Relaxed structures from a DFT study of interstitial H at the coincidence interface of B20 CoSi(001) with Ta-terminated WC-type TaN(0001)

They can include metastable forms and reference structures, such as a clean host or a free molecule. Learned potentials proposed many of the starting structures, and made any amorphous part.

A periodic cell (Co80HN63Si80Ta84), relaxed in r2SCAN with the first 74 atoms held:
308
Lattice="8.7644 0 0 -4.3822 17.5288 0 -0.3116 -1.0505 22.454" pbc="T T T"
Co 3.882 3.992 0.503
Co -0.502 4.121 0.508
Co 3.947 8.681 0.545
Co -0.561 8.758 0.528
Si 7.466 1.862 0.631
Si 3.067 6.29 0.577
Si -1.336 6.476 0.585
Si 2.982 1.716 0.663
Si 3.086 10.933 0.671
Si -1.466 11.014 0.71
Co -0.606 13.179 0.732
Co -0.593 17.106 0.742
Co 4.016 17.264 0.721
Co 4.055 13.082 0.756
Si 3.081 15.164 0.82
Si 1.692 13.062 0.906
Si -1.637 15.138 0.925
Si 1.684 17.248 0.906
Si 1.688 8.6 0.998
Si 1.69 4.043 1.128
Si 6.053 4.155 1.085
Co 0.833 6.434 1.306
Co 5.19 6.435 1.349
Si 6.054 8.641 1.275
Co 0.816 10.894 1.315
Co 5.2 1.917 1.366
Co 0.803 1.946 1.489
Co 0.853 15.151 1.524
Si -2.711 17.23 1.525
Co 5.17 10.843 1.577
Si -2.705 12.961 1.594
Co -3.662 15.147 1.78
N -0.018 4.941 19.437
N -0.019 -0.039 19.543
N 2.909 -0.026 19.532
N 5.828 0.007 19.532
N 7.292 2.448 19.5
N 1.429 2.474 19.473
N 4.379 2.505 19.486
N 2.913 4.954 19.464
N 5.825 4.983 19.461
N -1.473 7.415 19.494
N 1.437 7.44 19.463
N 4.38 7.473 19.518
N 0.001 9.927 19.483
N 2.921 9.933 19.542
N -2.922 9.959 19.544
N -1.463 12.439 19.6
N 1.44 12.474 19.552
N 4.381 12.469 19.633
N -2.93 14.991 19.624
N 0.008 15.025 19.561
N 2.909 14.967 19.618
Ta -1.467 4.138 20.834
Ta 2.89 1.722 20.862
Ta 2.886 6.648 20.875
Ta -1.422 9.074 20.869
Ta 4.372 -0.806 21.004
Ta 7.263 -0.847 20.96
Ta 0.023 1.628 21.005
Ta 5.803 1.726 21.044
Ta 1.437 4.118 21.017
Ta 4.364 4.226 20.956
Ta 0.008 6.552 20.969
Ta 5.821 6.644 21.05
Ta 1.441 9.048 21.025
Ta 4.381 9.159 21.033
Ta 0.008 11.543 21.02
Ta 2.894 11.606 20.99
Ta -1.439 14.159 20.99
Ta 1.46 -0.855 21.132
Ta 1.414 14.095 21.057
Ta -2.907 11.592 21.153
Ta 4.412 14.145 21.185
Co -1.405 5.435 2.615
Co 2.988 5.397 2.645
Co 7.333 0.993 2.731
Si 3.88 3.238 2.73
Si -0.538 3.275 2.731
Si -0.497 7.726 2.709
Si 3.853 7.704 2.718
Co 2.943 9.839 2.704
Co -1.39 9.889 2.744
Co 3.016 1.01 2.819
Si -0.471 12.102 2.866
Si 3.82 12.079 2.91
Co 2.935 14.161 2.881
Si -0.489 16.39 2.942
Co -1.391 14.209 2.979
Si 3.792 16.438 2.964
Si 0.843 5.482 3.458
Si 5.235 5.478 3.473
Si 0.836 9.894 3.529
Si 0.823 1.077 3.634
Si 5.237 1.053 3.58
Co 1.732 3.219 3.598
Co 6.106 3.213 3.575
Co 1.72 7.644 3.579
Co 6.115 7.645 3.574
Si 5.225 9.876 3.624
Si 0.844 14.222 3.707
Co -2.656 12.005 3.783
Co 1.705 11.998 3.777
Si -3.561 14.231 3.82
Co -2.662 16.369 3.825
Co 1.707 16.35 3.801
Co -0.482 4.167 4.833
Co 3.925 4.159 4.836
Si -1.343 6.312 4.875
Si 3.034 6.305 4.863
Co 3.906 8.543 4.888
Co -0.482 8.558 4.879
Co 3.917 -0.222 5.035
Co 8.273 -0.22 5.038
Si 3.029 1.914 4.974
Si 7.402 1.916 4.965
Si -1.336 10.682 5.045
Si 3.025 10.669 5.035
Co -0.475 12.91 5.077
Co 3.888 12.9 5.077
Si 3.014 15.051 5.142
Si -1.35 15.062 5.152
Si 1.645 4.124 5.684
Si 6.059 4.106 5.7
Co 0.774 6.361 5.735
Co 5.184 6.366 5.734
Si 1.653 8.497 5.74
Co 0.771 1.974 5.823
Co 5.193 1.957 5.823
Si 6.061 8.494 5.767
Si 1.631 -0.266 5.898
Co 0.779 10.715 5.907
Co 5.164 10.725 5.917
Si -2.725 12.855 5.943
Si 1.658 12.85 5.933
Si 1.658 17.24 5.896
Co -3.614 15.114 6.015
Co 0.787 15.096 5.995
Si 3.862 3.289 7.041
Co -1.396 5.423 7
Co 2.971 5.432 6.973
Co 2.959 1.065 7.13
Co 7.355 1.064 7.133
Si 3.866 7.662 7.105
Co 2.958 9.778 7.143
Si -0.54 3.298 7.158
Si -0.541 7.642 7.173
Co -1.406 9.774 7.167
Si -0.531 12.013 7.318
Si 3.848 12.02 7.335
Co -1.421 14.175 7.274
Co 2.963 14.178 7.275
Si -0.531 16.444 7.278
Si 3.838 16.457 7.358
Si 5.27 5.494 7.833
Co 1.697 3.279 7.892
Si 0.79 5.459 7.867
Co 1.673 7.597 7.937
Si 5.233 1.136 7.994
Si 0.774 1.166 8.025
Co 6.138 3.226 7.987
Co 6.126 7.569 8.03
Si 0.811 9.802 8.027
Si 5.246 9.835 8.023
Si 0.846 14.234 8.133
Si -3.578 14.26 8.144
Co -2.694 16.457 8.141
Co 1.706 11.937 8.153
Co -2.66 11.966 8.188
Co 1.729 16.397 8.174
Co 3.966 4.209 9.06
Si 3.021 6.296 9.216
Co 3.913 8.524 9.246
Co 3.883 -0.121 9.341
Si 3.006 2.02 9.31
Co -0.531 4.223 9.341
Co -0.502 8.488 9.413
Co 8.233 -0.07 9.523
Co -0.497 12.934 9.467
Co 3.857 12.952 9.507
Si -1.362 15.113 9.482
Si 3.02 10.604 9.637
Si -1.352 10.682 9.732
Si 2.99 15.115 9.837
Si 7.373 2.107 9.914
Si 1.948 4.239 9.929
Si -1.377 6.321 9.871
Si 5.994 4.267 10.027
Co 0.901 2.249 10.148
Co 5.033 2.158 10.121
Co 0.921 6.226 10.07
Co 5.02 6.338 10.079
Si 1.78 8.328 10.086
Si 5.979 -0.058 10.198
Si 1.706 0.045 10.17
Si 5.989 8.412 10.154
Si 1.624 12.793 10.246
Si -2.742 12.967 10.247
Co 0.834 10.51 10.288
Co 5.198 10.652 10.289
Co -3.524 15.248 10.316
Co 0.73 15.199 10.31
H -1.486 15.892 11.675
Ta 2.908 1.597 12.149
Ta 4.339 4.156 12.108
Ta 2.897 6.638 12.131
Ta 7.325 4.066 12.241
Ta 4.332 9.144 12.237
Ta -1.444 9.248 12.227
Ta -0.022 1.53 12.277
Ta 5.857 1.61 12.325
Ta 1.404 4.147 12.299
Ta -0.036 6.675 12.271
Ta 5.874 6.654 12.293
Ta 2.93 11.641 12.251
Ta 0.005 11.746 12.311
Ta -1.465 14.137 12.263
Ta 4.36 14.083 12.33
Ta 2.943 16.57 12.276
Ta 0.063 16.72 12.306
Ta 1.464 9.234 12.393
Ta -2.942 11.655 12.446
Ta 1.48 14.176 12.413
Ta -3.008 16.633 12.467
N 1.445 2.427 13.699
N 4.365 2.46 13.672
N -0.033 5.001 13.73
N 2.909 4.979 13.662
N 5.83 4.954 13.672
N -1.471 7.52 13.734
N 1.449 7.482 13.721
N 4.377 7.478 13.708
N -0.022 -0.081 13.841
N 2.91 -0.05 13.765
N 5.84 -0.072 13.784
N 7.309 2.456 13.758
N -0.02 10.023 13.775
N 2.93 9.99 13.779
N 5.83 9.965 13.768
N -1.466 12.514 13.809
N 1.453 12.474 13.809
N 4.383 12.464 13.85
N -2.932 14.938 13.815
N -0.007 14.992 13.788
N 2.933 14.961 13.837
Ta 2.911 1.627 15.142
Ta 1.447 4.13 15.14
Ta 4.368 4.131 15.106
Ta 7.29 4.133 15.145
Ta 2.912 6.639 15.123
Ta -0.011 1.622 15.188
Ta 5.83 1.625 15.182
Ta -0.013 6.649 15.157
Ta 5.83 6.639 15.153
Ta -1.47 9.149 15.181
Ta 1.453 9.145 15.204
Ta 4.375 9.138 15.186
Ta 2.916 11.646 15.23
Ta -0.008 11.654 15.228
Ta -1.465 14.149 15.238
Ta 2.912 16.642 15.231
Ta -0.009 16.651 15.214
Ta -2.926 11.645 15.262
Ta 1.455 14.144 15.257
Ta 4.377 14.138 15.266
Ta -2.928 16.64 15.257
N 1.45 2.463 16.604
N 4.369 2.468 16.595
N 7.291 2.456 16.615
N -0.009 4.964 16.589
N 2.91 4.964 16.574
N 5.824 4.966 16.583
N -1.475 7.465 16.609
N 1.453 7.465 16.605
N 4.372 7.468 16.606
N -0.007 9.974 16.645
N -0.011 -0.05 16.673
N 2.913 -0.043 16.652
N 5.832 -0.041 16.656
N 2.919 9.972 16.655
N 5.831 9.97 16.659
N -1.469 12.48 16.696
N 1.456 12.475 16.687
N 4.376 12.476 16.711
N -2.929 14.973 16.711
N -0.01 14.983 16.686
N 2.918 14.975 16.705
Ta 2.909 1.634 18.046
Ta -1.478 4.129 18.023
Ta 1.448 4.132 18.043
Ta 4.369 4.139 18.031
Ta -0.012 6.624 18.044
Ta 2.912 6.629 18.03
Ta -0.015 1.625 18.078
Ta 5.828 1.635 18.08
Ta 5.827 6.633 18.061
Ta -1.472 9.126 18.065
Ta 1.456 9.129 18.085
Ta 4.376 9.134 18.099
Ta -0.006 11.636 18.119
Ta 2.917 11.636 18.13
Ta -1.466 14.146 18.149
Ta 1.453 14.147 18.146
Ta -2.933 16.652 18.148
Ta -0.01 16.665 18.111
Ta 2.91 16.652 18.12
Ta -2.929 11.639 18.163
Ta 4.376 14.142 18.188

A periodic cell (Co80HN63Si80Ta84), relaxed in r2SCAN with the first 74 atoms held:
308
Lattice="8.7644 0 0 -4.3822 17.5288 0 -0.3116 -1.0505 22.454" pbc="T T T"
Co 3.882 3.992 0.503
Co -0.502 4.121 0.508
Co 3.947 8.681 0.545
Co -0.561 8.758 0.528
Si 7.466 1.862 0.631
Si 3.067 6.29 0.577
Si -1.336 6.476 0.585
Si 2.982 1.716 0.663
Si 3.086 10.933 0.671
Si -1.466 11.014 0.71
Co -0.606 13.179 0.732
Co -0.593 17.106 0.742
Co 4.016 17.264 0.721
Co 4.055 13.082 0.756
Si 3.081 15.164 0.82
Si 1.692 13.062 0.906
Si -1.637 15.138 0.925
Si 1.684 17.248 0.906
Si 1.688 8.6 0.998
Si 1.69 4.043 1.128
Si 6.053 4.155 1.085
Co 0.833 6.434 1.306
Co 5.19 6.435 1.349
Si 6.054 8.641 1.275
Co 0.816 10.894 1.315
Co 5.2 1.917 1.366
Co 0.803 1.946 1.489
Co 0.853 15.151 1.524
Si -2.711 17.23 1.525
Co 5.17 10.843 1.577
Si -2.705 12.961 1.594
Co -3.662 15.147 1.78
N -0.018 4.941 19.437
N -0.019 -0.039 19.543
N 2.909 -0.026 19.532
N 5.828 0.007 19.532
N 7.292 2.448 19.5
N 1.429 2.474 19.473
N 4.379 2.505 19.486
N 2.913 4.954 19.464
N 5.825 4.983 19.461
N -1.473 7.415 19.494
N 1.437 7.44 19.463
N 4.38 7.473 19.518
N 0.001 9.927 19.483
N 2.921 9.933 19.542
N -2.922 9.959 19.544
N -1.463 12.439 19.6
N 1.44 12.474 19.552
N 4.381 12.469 19.633
N -2.93 14.991 19.624
N 0.008 15.025 19.561
N 2.909 14.967 19.618
Ta -1.467 4.138 20.834
Ta 2.89 1.722 20.862
Ta 2.886 6.648 20.875
Ta -1.422 9.074 20.869
Ta 4.372 -0.806 21.004
Ta 7.263 -0.847 20.96
Ta 0.023 1.628 21.005
Ta 5.803 1.726 21.044
Ta 1.437 4.118 21.017
Ta 4.364 4.226 20.956
Ta 0.008 6.552 20.969
Ta 5.821 6.644 21.05
Ta 1.441 9.048 21.025
Ta 4.381 9.159 21.033
Ta 0.008 11.543 21.02
Ta 2.894 11.606 20.99
Ta -1.439 14.159 20.99
Ta 1.46 -0.855 21.132
Ta 1.414 14.095 21.057
Ta -2.907 11.592 21.153
Ta 4.412 14.145 21.185
Co -1.414 5.436 2.613
Co 2.981 5.398 2.643
Co 7.326 0.987 2.726
Si 3.873 3.235 2.724
Si -0.547 3.272 2.725
Si -0.504 7.728 2.709
Si 3.847 7.705 2.717
Co 2.938 9.84 2.705
Co -1.397 9.89 2.747
Co 3.011 1.007 2.817
Si -0.477 12.099 2.87
Si 3.815 12.077 2.913
Co 2.929 14.158 2.882
Si -0.496 16.385 2.942
Co -1.396 14.206 2.982
Si 3.784 16.431 2.963
Si 0.834 5.481 3.452
Si 5.225 5.479 3.471
Si 0.829 9.894 3.532
Si 5.228 1.045 3.576
Si 0.814 1.068 3.628
Co 1.724 3.215 3.587
Co 6.096 3.209 3.567
Co 1.711 7.647 3.576
Co 6.104 7.648 3.573
Si 5.216 9.876 3.627
Si 0.837 14.216 3.71
Co -2.664 12.003 3.788
Co 1.697 11.996 3.782
Si -3.569 14.227 3.822
Co 1.699 16.343 3.801
Co -2.668 16.361 3.823
Co -0.501 4.165 4.821
Co 3.909 4.158 4.825
Si -1.361 6.313 4.868
Si 3.021 6.306 4.86
Co 3.892 8.543 4.891
Co -0.497 8.56 4.88
Co 3.907 -0.231 5.035
Co 8.261 -0.231 5.036
Si 3.014 1.906 4.968
Si 7.385 1.904 4.953
Si 3.013 10.667 5.043
Si -1.349 10.682 5.053
Co -0.486 12.908 5.085
Co 3.878 12.898 5.083
Si 3.004 15.044 5.147
Si -1.362 15.056 5.161
Si 1.628 4.12 5.661
Si 6.036 4.101 5.687
Co 0.757 6.363 5.719
Co 5.165 6.367 5.735
Si 1.639 8.497 5.742
Co 5.178 1.948 5.814
Co 0.75 1.955 5.803
Si 6.044 8.492 5.771
Co 0.764 10.715 5.917
Co 5.15 10.723 5.926
Si 1.646 12.846 5.942
Si 1.644 17.23 5.896
Si -2.763 17.25 5.895
Si -2.734 12.854 5.954
Co -3.625 15.108 6.022
Co 0.776 15.091 6.002
Si 3.845 3.284 7.024
Co -1.432 5.421 6.985
Co 2.943 5.426 6.965
Co 2.946 1.051 7.119
Co 7.337 1.053 7.125
Si -0.578 3.284 7.119
Si 3.842 7.655 7.114
Si -0.567 7.639 7.169
Co -1.428 9.773 7.175
Co 2.94 9.774 7.154
Si -0.548 12.015 7.332
Si 3.831 12.014 7.346
Co -1.441 14.179 7.296
Co 2.948 14.172 7.285
Si -0.547 16.432 7.288
Si 3.826 16.448 7.365
Co 1.669 3.24 7.826
Si 0.749 5.457 7.822
Si 5.239 5.484 7.835
Co 1.648 7.588 7.938
Si 0.753 1.141 8.01
Si 5.217 1.128 7.986
Co 6.104 3.218 7.97
Co 6.098 7.562 8.034
Si 0.792 9.795 8.035
Si 5.221 9.827 8.036
Si 0.823 14.234 8.14
Co -2.704 16.443 8.147
Co 1.686 11.932 8.166
Co -2.677 11.966 8.199
Si -3.591 14.259 8.155
Co 1.72 16.392 8.182
Co 3.916 4.193 9.05
Si 2.986 6.282 9.228
Co 3.872 -0.116 9.336
Si 2.986 2.025 9.299
Co -0.593 4.216 9.279
Co 3.88 8.509 9.264
Co -0.529 8.479 9.406
Co 8.224 -0.076 9.546
Co 3.845 12.947 9.52
Co -0.515 12.952 9.489
Si -1.385 15.18 9.606
Si 2.995 10.587 9.656
Si -1.374 10.687 9.744
Si 1.786 4.203 9.784
Si 2.982 15.113 9.846
Si 7.35 2.106 9.927
Si -1.409 6.306 9.889
Si 5.958 4.248 10.019
Co 5.01 2.146 10.121
Co 0.876 2.229 10.125
Co 0.872 6.187 10.053
Co 5.001 6.322 10.082
Si 1.723 8.295 10.105
Si 5.964 -0.057 10.203
Si 1.715 0.05 10.165
Si 5.968 8.409 10.159
Si -2.754 12.982 10.25
Co 0.808 10.506 10.298
Co 5.177 10.649 10.294
Si 1.612 12.794 10.251
Co 0.727 15.195 10.312
Co -3.542 15.276 10.33
H 2.869 4.849 11.29
Ta 2.913 1.596 12.151
Ta 4.407 4.147 12.165
Ta 7.349 4.07 12.219
Ta 2.915 6.686 12.162
Ta -1.438 9.251 12.225
Ta -1.453 14.176 12.246
Ta -0.009 1.532 12.275
Ta 5.864 1.597 12.329
Ta 1.451 4.159 12.278
Ta -0.011 6.709 12.265
Ta 5.886 6.671 12.3
Ta 4.343 9.163 12.254
Ta 2.932 11.65 12.258
Ta 0.004 11.757 12.316
Ta 4.359 14.084 12.334
Ta 2.931 16.575 12.276
Ta -0.009 16.684 12.282
Ta 1.477 9.253 12.403
Ta -2.932 11.668 12.445
Ta 1.484 14.179 12.418
Ta -2.963 16.598 12.439
N 1.455 2.435 13.693
N 4.382 2.459 13.681
N 7.319 2.455 13.747
N -0.013 5.002 13.711
N 2.931 4.988 13.688
N 5.852 4.955 13.679
N -1.46 7.525 13.735
N 1.463 7.496 13.734
N 4.386 7.486 13.723
N -0.008 -0.085 13.822
N 5.835 -0.075 13.77
N 2.911 -0.046 13.765
N -0.014 10.03 13.777
N 2.941 10 13.791
N 5.839 9.973 13.771
N -1.461 12.511 13.819
N 1.456 12.48 13.814
N -2.927 14.939 13.813
N -0.011 14.998 13.783
N 2.936 14.964 13.838
N 4.387 12.468 13.852
Ta 2.917 1.63 15.143
Ta 1.457 4.132 15.137
Ta 4.38 4.132 15.119
Ta 7.303 4.133 15.14
Ta 2.922 6.644 15.136
Ta -0.004 1.621 15.182
Ta 5.838 1.622 15.18
Ta -0.002 6.65 15.155
Ta 5.841 6.641 15.158
Ta 4.384 9.144 15.194
Ta -1.463 9.152 15.183
Ta 1.459 9.151 15.21
Ta -0.004 11.659 15.232
Ta 2.921 11.651 15.234
Ta -1.462 14.153 15.236
Ta -2.924 16.643 15.248
Ta 2.916 16.645 15.224
Ta -0.007 16.654 15.207
Ta -2.921 11.649 15.264
Ta 1.457 14.149 15.258
Ta 4.381 14.142 15.266
N 2.915 -0.041 16.65
N 1.454 2.464 16.601
N 4.375 2.467 16.597
N 7.297 2.457 16.612
N -0.002 4.964 16.586
N 2.916 4.965 16.578
N 5.834 4.967 16.585
N -1.468 7.467 16.609
N 1.457 7.468 16.608
N 4.379 7.471 16.612
N -0.004 9.977 16.648
N -0.007 -0.049 16.668
N 5.835 -0.041 16.654
N 2.924 9.976 16.659
N 5.836 9.973 16.662
N -1.466 12.483 16.698
N 1.459 12.479 16.689
N 4.379 12.479 16.713
N -2.927 14.976 16.709
N -0.008 14.987 16.686
N 2.921 14.978 16.704
Ta 2.911 1.634 18.045
Ta -1.474 4.129 18.021
Ta 1.451 4.132 18.042
Ta 4.373 4.139 18.034
Ta -0.009 6.624 18.044
Ta 2.915 6.63 18.034
Ta -0.013 1.625 18.076
Ta 5.831 1.635 18.079
Ta 5.831 6.633 18.063
Ta -1.469 9.127 18.066
Ta 1.459 9.131 18.088
Ta 4.379 9.136 18.102
Ta -0.004 11.638 18.12
Ta 2.919 11.638 18.132
Ta -1.465 14.148 18.148
Ta 1.455 14.149 18.146
Ta -2.931 16.653 18.145
Ta -0.008 16.666 18.109
Ta 2.911 16.653 18.117
Ta -2.927 11.641 18.164
Ta 4.377 14.144 18.188

A periodic cell (Co80HN63Si80Ta84), relaxed in r2SCAN with the first 74 atoms held:
308
Lattice="8.7644 0 0 -4.3822 17.5288 0 -0.3116 -1.0505 22.454" pbc="T T T"
Co 3.882 3.992 0.503
Co -0.502 4.121 0.508
Co 3.947 8.681 0.545
Co -0.561 8.758 0.528
Si 7.466 1.862 0.631
Si 3.067 6.29 0.577
Si -1.336 6.476 0.585
Si 2.982 1.716 0.663
Si 3.086 10.933 0.671
Si -1.466 11.014 0.71
Co -0.606 13.179 0.732
Co -0.593 17.106 0.742
Co 4.016 17.264 0.721
Co 4.055 13.082 0.756
Si 3.081 15.164 0.82
Si 1.692 13.062 0.906
Si -1.637 15.138 0.925
Si 1.684 17.248 0.906
Si 1.688 8.6 0.998
Si 1.69 4.043 1.128
Si 6.053 4.155 1.085
Co 0.833 6.434 1.306
Co 5.19 6.435 1.349
Si 6.054 8.641 1.275
Co 0.816 10.894 1.315
Co 5.2 1.917 1.366
Co 0.803 1.946 1.489
Co 0.853 15.151 1.524
Si -2.711 17.23 1.525
Co 5.17 10.843 1.577
Si -2.705 12.961 1.594
Co -3.662 15.147 1.78
N -0.018 4.941 19.437
N -0.019 -0.039 19.543
N 2.909 -0.026 19.532
N 5.828 0.007 19.532
N 7.292 2.448 19.5
N 1.429 2.474 19.473
N 4.379 2.505 19.486
N 2.913 4.954 19.464
N 5.825 4.983 19.461
N -1.473 7.415 19.494
N 1.437 7.44 19.463
N 4.38 7.473 19.518
N 0.001 9.927 19.483
N 2.921 9.933 19.542
N -2.922 9.959 19.544
N -1.463 12.439 19.6
N 1.44 12.474 19.552
N 4.381 12.469 19.633
N -2.93 14.991 19.624
N 0.008 15.025 19.561
N 2.909 14.967 19.618
Ta -1.467 4.138 20.834
Ta 2.89 1.722 20.862
Ta 2.886 6.648 20.875
Ta -1.422 9.074 20.869
Ta 4.372 -0.806 21.004
Ta 7.263 -0.847 20.96
Ta 0.023 1.628 21.005
Ta 5.803 1.726 21.044
Ta 1.437 4.118 21.017
Ta 4.364 4.226 20.956
Ta 0.008 6.552 20.969
Ta 5.821 6.644 21.05
Ta 1.441 9.048 21.025
Ta 4.381 9.159 21.033
Ta 0.008 11.543 21.02
Ta 2.894 11.606 20.99
Ta -1.439 14.159 20.99
Ta 1.46 -0.855 21.132
Ta 1.414 14.095 21.057
Ta -2.907 11.592 21.153
Ta 4.412 14.145 21.185
Co -1.405 5.435 2.615
Co 2.988 5.397 2.645
Co 7.334 0.991 2.73
Si 3.88 3.237 2.728
Si -0.538 3.274 2.73
Si -0.496 7.728 2.709
Si 3.854 7.705 2.719
Co 2.943 9.839 2.705
Co -1.39 9.89 2.746
Co 3.017 1.008 2.818
Si -0.471 12.101 2.869
Si 3.82 12.078 2.913
Co 2.935 14.159 2.882
Si -0.489 16.387 2.943
Co -1.39 14.207 2.981
Si 3.792 16.436 2.966
Si 0.844 5.482 3.457
Si 5.235 5.479 3.473
Si 0.836 9.894 3.531
Si 5.238 1.048 3.578
Si 0.823 1.073 3.633
Co 1.733 3.216 3.596
Co 6.107 3.21 3.573
Co 1.72 7.645 3.581
Co 6.115 7.647 3.575
Si 5.225 9.877 3.627
Si 0.844 14.219 3.709
Co -2.656 12.004 3.787
Co 1.705 11.997 3.782
Si -3.561 14.228 3.821
Co 1.708 16.346 3.803
Co -2.661 16.365 3.824
Co -0.481 4.167 4.83
Co 3.924 4.158 4.832
Si -1.342 6.314 4.872
Si 3.034 6.306 4.863
Co 3.905 8.544 4.891
Co -0.481 8.559 4.881
Co 3.92 -0.229 5.036
Co 8.273 -0.225 5.042
Si 3.03 1.91 4.969
Si 7.402 1.91 4.964
Si 3.024 10.668 5.041
Si -1.336 10.682 5.051
Co -0.476 12.909 5.084
Co 3.889 12.898 5.082
Si 3.015 15.046 5.146
Si -1.35 15.057 5.159
Si 1.647 4.122 5.682
Si 6.057 4.106 5.692
Co 0.775 6.361 5.733
Co 5.183 6.368 5.734
Si 1.654 8.497 5.745
Co 0.771 1.967 5.819
Co 5.195 1.952 5.817
Si 6.061 8.494 5.77
Si 1.635 -0.274 5.896
Co 0.777 10.715 5.916
Co 5.164 10.724 5.924
Si 1.658 12.847 5.94
Si 1.661 17.234 5.9
Si -2.721 12.854 5.952
Co -3.612 15.109 6.02
Co 0.788 15.091 5.999
Si 3.862 3.288 7.033
Co -1.401 5.425 6.989
Co 2.972 5.43 6.972
Co 2.964 1.058 7.119
Co 7.362 1.06 7.146
Si -0.54 3.298 7.136
Si 3.865 7.659 7.111
Si -0.541 7.641 7.175
Co -1.408 9.773 7.173
Co 2.957 9.776 7.152
Si -0.534 12.016 7.331
Si 3.846 12.015 7.343
Co -1.428 14.179 7.293
Co 2.962 14.171 7.282
Si -0.534 16.43 7.284
Si 3.841 16.445 7.36
Si 5.273 5.493 7.834
Co 1.699 3.271 7.885
Si 0.793 5.455 7.859
Co 1.673 7.592 7.942
Si 5.23 1.123 7.979
Si 0.786 1.151 8.012
Co 6.133 3.219 7.966
Co 6.126 7.568 8.033
Si 0.809 9.797 8.037
Si 5.243 9.83 8.032
Si 0.836 14.233 8.138
Co -2.689 16.442 8.146
Co 1.7 11.935 8.163
Co -2.661 11.965 8.199
Si -3.577 14.257 8.153
Co 1.732 16.386 8.175
Co 3.976 4.202 9.056
Si 3.021 6.288 9.223
Co 3.893 -0.125 9.331
Si 3.019 2.015 9.291
Co -0.55 4.22 9.29
Co 3.905 8.515 9.257
Co -0.505 8.481 9.418
Co 8.249 -0.091 9.526
Co 3.86 12.943 9.519
Co -0.501 12.954 9.488
Si 3.014 10.593 9.647
Si -1.37 15.177 9.605
Si 7.362 2.052 9.744
Si -1.355 10.688 9.748
Si 2.995 15.108 9.84
Si 1.966 4.226 9.922
Si -1.381 6.307 9.873
Si 6.002 4.24 10.027
Co 5.038 2.136 10.111
Co 0.909 2.224 10.113
Co 0.912 6.191 10.067
Co 5.026 6.328 10.079
Si 1.761 8.303 10.102
Si 5.983 -0.069 10.204
Si 1.736 0.038 10.169
Si 5.988 8.406 10.158
Si -2.739 12.978 10.25
Co 0.83 10.507 10.298
Co 5.194 10.644 10.296
Si 1.626 12.794 10.251
Co 0.743 15.191 10.313
Co -3.529 15.269 10.328
H 0.05 3.207 11.418
Ta 2.897 1.594 12.145
Ta 4.345 4.157 12.106
Ta 2.901 6.655 12.131
Ta 4.336 9.152 12.244
Ta -1.442 9.253 12.228
Ta -1.452 14.173 12.246
Ta -0.038 1.491 12.28
Ta 5.85 1.6 12.313
Ta 7.296 4.096 12.265
Ta 1.437 4.172 12.313
Ta -0.031 6.693 12.269
Ta 5.872 6.671 12.296
Ta 2.929 11.643 12.257
Ta 0.001 11.756 12.313
Ta 4.358 14.078 12.331
Ta 2.935 16.566 12.274
Ta -0.011 16.688 12.277
Ta 1.466 9.243 12.398
Ta -2.936 11.666 12.445
Ta 1.482 14.176 12.419
Ta -2.966 16.591 12.44
N 1.443 2.43 13.695
N 4.365 2.46 13.666
N -0.032 5.009 13.732
N 2.914 4.985 13.665
N 5.83 4.958 13.674
N -1.469 7.525 13.736
N 1.452 7.488 13.726
N 4.379 7.483 13.715
N -0.016 -0.087 13.822
N 5.829 -0.078 13.764
N 2.905 -0.049 13.762
N 7.307 2.456 13.752
N -0.019 10.027 13.777
N 2.933 9.994 13.785
N 5.832 9.971 13.769
N -1.464 12.509 13.819
N 1.453 12.476 13.812
N -2.93 14.934 13.813
N -0.014 14.995 13.782
N 2.932 14.959 13.84
N 4.384 12.465 13.852
Ta 2.909 1.628 15.138
Ta 1.448 4.133 15.143
Ta 4.368 4.131 15.106
Ta 7.29 4.133 15.149
Ta 2.914 6.643 15.126
Ta -0.012 1.619 15.183
Ta 5.829 1.622 15.174
Ta 5.831 6.642 15.155
Ta -0.011 6.653 15.158
Ta 1.454 9.148 15.207
Ta 4.377 9.142 15.19
Ta -1.469 9.152 15.183
Ta 2.917 11.648 15.232
Ta -0.008 11.657 15.231
Ta -1.465 14.151 15.235
Ta -2.928 16.64 15.248
Ta 2.909 16.643 15.224
Ta -0.012 16.653 15.204
Ta -2.925 11.647 15.264
Ta 1.453 14.147 15.258
Ta 4.377 14.14 15.266
N 2.911 -0.042 16.648
N 1.448 2.462 16.601
N 4.369 2.468 16.591
N 7.29 2.455 16.612
N -0.009 4.964 16.59
N 2.911 4.965 16.574
N 5.824 4.967 16.583
N -1.475 7.467 16.61
N 1.454 7.467 16.607
N 4.373 7.469 16.608
N -0.007 9.975 16.647
N -0.012 -0.05 16.668
N 5.831 -0.041 16.651
N 2.92 9.974 16.657
N 5.832 9.972 16.661
N -1.469 12.482 16.698
N 1.456 12.477 16.688
N 4.376 12.477 16.713
N -2.93 14.975 16.709
N -0.011 14.986 16.685
N 2.918 14.977 16.703
Ta 2.909 1.633 18.044
Ta -1.478 4.129 18.023
Ta 1.449 4.132 18.043
Ta 4.369 4.138 18.031
Ta -0.012 6.624 18.045
Ta 2.912 6.629 18.032
Ta -0.015 1.624 18.076
Ta 5.828 1.635 18.077
Ta 5.828 6.633 18.062
Ta -1.471 9.127 18.066
Ta 1.457 9.13 18.087
Ta 4.377 9.135 18.1
Ta -0.006 11.637 18.12
Ta 2.918 11.637 18.131
Ta -1.466 14.147 18.148
Ta 1.453 14.149 18.146
Ta -2.933 16.653 18.145
Ta -0.01 16.665 18.108
Ta 2.909 16.653 18.117
Ta -2.929 11.64 18.164
Ta 4.376 14.144 18.187
